Relaxed point defects in AgNaPdCl4 (Pcca)

Each is one defect in a periodic cell, named by the atoms that it adds and removes. Nearby atoms may have rearranged, and its site needn't be the most stable one. Unless it was free, the lattice is the bulk crystal's, which may come from another functional.

S in place of one Cl atom (Ag8Cl31Na8Pd8S, charge -1), loosely relaxed in r2SCAN+rVV10:
56
Lattice="7.9007 0 7.9047 -7.9007 0 7.9047 7.9007 -10.375 0" pbc="T T T"
S 7.589 -9.958 1.603
Cl 3.958 -4.846 2.009
Ag 1.097 -0.59 3.312
Cl 9.437 -7.99 3.515
Ag 6.151 -10.357 3.617
Na 5.948 -5.27 3.941
Cl 2.594 -2.492 3.887
Na 1.978 -5.121 3.997
Cl 5.593 -7.898 4.333
Cl 6.233 -2.605 4.345
Cl -1.753 -2.499 4.469
Cl 3.909 -5.535 5.94
Cl -0.011 -4.921 5.912
Cl 3.988 -10.206 5.973
Cl 11.969 -10.056 5.976
Pd 3.939 -7.891 5.954
Cl 7.889 -4.961 5.986
Pd 0.02 -2.581 5.982
Cl 0.127 -0.269 6.01
Cl 10.192 -7.788 7.526
Cl 1.746 -2.642 7.526
Cl 2.279 -7.948 7.562
Ag 5.99 -10.304 7.718
Ag 5.955 -0.096 7.686
Na 5.878 -5.215 7.861
Na 9.891 -5.172 7.948
Na -1.969 -5.044 7.88
Na 1.912 -5.327 7.967
Ag 2.084 -0.016 7.983
Cl -1.794 -7.595 8.16
Cl 6.242 -7.785 8.316
Cl 5.503 -2.649 8.29
Cl -2.279 -2.476 8.269
Ag -5.991 -0.08 8.443
Pd -0.122 -7.722 9.772
Cl 7.989 -10.047 9.865
Pd 7.943 -7.73 9.894
Cl 7.898 -5.375 9.899
Cl -0.021 -5.298 9.908
Cl 3.912 -5.065 9.894
Pd 3.859 -2.725 9.933
Pd -3.842 -2.502 9.97
Cl 3.825 -0.409 9.978
Cl -3.772 -0.194 9.954
Cl 9.638 -7.741 11.473
Cl 2.232 -2.726 11.572
Ag 6.049 -10.31 11.777
Na 5.885 -5.117 11.827
Na 1.918 -5.408 11.884
Ag 10.003 -10.339 12
Cl 5.675 -7.737 12.248
Cl 0.116 -0.308 13.683
Cl 3.92 -5.391 13.815
Pd 0.046 -2.614 13.806
Pd 3.995 -7.738 13.852
Cl 1.758 -2.55 15.388

S in place of one Cl atom (Ag8Cl31Na8Pd8S, charge +1, atomic moments summing to 1.7 μB), relaxed in r2SCAN+rVV10:
56
Lattice="7.9007 0 7.9047 -7.9007 0 7.9047 7.9007 -10.375 0" pbc="T T T"
Cl 6.193 -7.87 0.353
S 7.876 -10.123 1.921
Pd 7.896 -7.893 1.959
Cl 3.96 -4.883 1.985
Cl 2.28 -2.507 3.564
Ag 6.106 -10.32 3.72
Na 5.935 -5.192 3.92
Ag 1.786 -0.047 3.885
Na 1.972 -5.184 3.986
Cl 5.65 -7.863 4.348
Cl -1.66 -2.479 4.297
Cl 6.219 -2.544 4.34
Cl 3.949 -10.172 5.931
Pd 3.953 -7.853 5.928
Pd 11.864 -7.844 5.941
Cl 3.952 -5.508 5.924
Cl -0.012 -4.877 5.916
Cl 7.912 -4.884 5.941
Pd 0 -2.533 5.924
Cl 11.889 -10.163 5.969
Cl 0.037 -0.218 5.95
Cl 2.254 -7.857 7.502
Cl 10.18 -7.854 7.534
Cl 1.674 -2.547 7.528
Ag 5.95 -10.351 7.746
Na -1.978 -5.177 7.867
Na 1.967 -5.19 7.931
Na 5.928 -5.186 7.868
Na 9.883 -5.194 7.943
Ag 6.032 -0.018 7.918
Ag 1.831 -10.329 8.116
Ag 2.01 -0.019 8.101
Cl 6.2 -7.817 8.307
Cl -2.249 -2.531 8.289
Cl 5.621 -2.505 8.302
Cl -3.959 -0.226 9.821
Cl 7.899 -10.111 9.884
Pd 7.901 -7.794 9.886
Cl 0.002 -5.505 9.877
Cl 7.902 -5.448 9.88
Cl 3.942 -4.891 9.873
Pd -3.939 -2.54 9.867
Pd 3.933 -2.548 9.899
Cl 3.954 -0.234 9.963
Cl 1.703 -7.904 11.474
Cl 9.602 -7.819 11.464
Cl 2.247 -2.549 11.479
Ag -2.007 -0.016 11.672
Na 5.925 -5.186 11.82
Na 1.973 -5.196 11.89
Ag 9.85 -10.363 12.016
Cl 5.635 -7.85 12.24
Cl 3.947 -5.495 13.827
Pd 0.004 -2.54 13.837
Cl -0.021 -0.225 13.822
Cl 1.672 -2.495 15.457

S in place of one Cl atom (Ag8Cl31Na8Pd8S, atomic moments summing to 0.9 μB), loosely relaxed in r2SCAN+rVV10:
56
Lattice="7.9007 0 7.9047 -7.9007 0 7.9047 7.9007 -10.375 0" pbc="T T T"
Cl 5.997 -7.655 0.397
S 7.365 -10.009 1.879
Pd 7.724 -7.797 1.962
Cl 4.092 -4.863 1.978
Ag 0.995 -0.807 3.339
Cl 9.46 -8.054 3.512
Ag 5.818 -10.329 3.83
Cl 2.684 -2.549 3.817
Na 2.097 -5.251 3.964
Na 6.031 -5.086 3.963
Cl -1.618 -2.567 4.242
Cl 5.674 -7.732 4.355
Cl 3.958 -10.148 5.771
Pd 3.974 -7.825 5.912
Cl 0.076 -4.943 5.865
Pd 0.04 -2.601 5.883
Cl 0.058 -0.282 5.883
Cl 11.886 -10.118 5.986
Cl 3.979 -5.48 5.998
Cl 8 -4.827 5.986
Cl 2.285 -7.925 7.505
Cl 10.157 -7.785 7.488
Cl 1.696 -2.594 7.505
Ag 5.893 -10.256 7.644
Ag 13.77 -10.329 7.758
Na -1.875 -5.074 7.825
Na 6.01 -5.163 7.892
Na 9.99 -5.125 7.935
Ag 9.857 -10.36 7.977
Na 2 -5.268 7.969
Cl -2.273 -2.479 8.126
Cl 6.323 -7.784 8.249
Cl 5.545 -2.57 8.26
Ag 1.7 -10.213 8.659
Cl -3.849 -0.213 9.776
Cl 7.899 -10.127 9.86
Pd 7.974 -7.812 9.883
Cl 8.013 -5.46 9.896
Cl 0.039 -5.396 9.881
Cl 4.001 -5.019 9.89
Pd 3.899 -2.678 9.892
Pd -3.801 -2.524 9.862
Cl 3.778 -0.368 9.906
Cl 9.625 -7.898 11.512
Cl 2.276 -2.731 11.539
Ag 5.906 -10.372 11.733
Na 5.981 -5.239 11.807
Na 1.989 -5.442 11.866
Ag 1.792 -0.189 12.003
Cl 5.677 -7.854 12.258
Cl -1.531 -2.452 12.3
Pd 3.969 -7.803 13.832
Cl 3.988 -5.453 13.793
Pd 0.102 -2.48 13.958
Cl 0.079 -0.168 14.004
Cl 1.725 -2.451 15.618
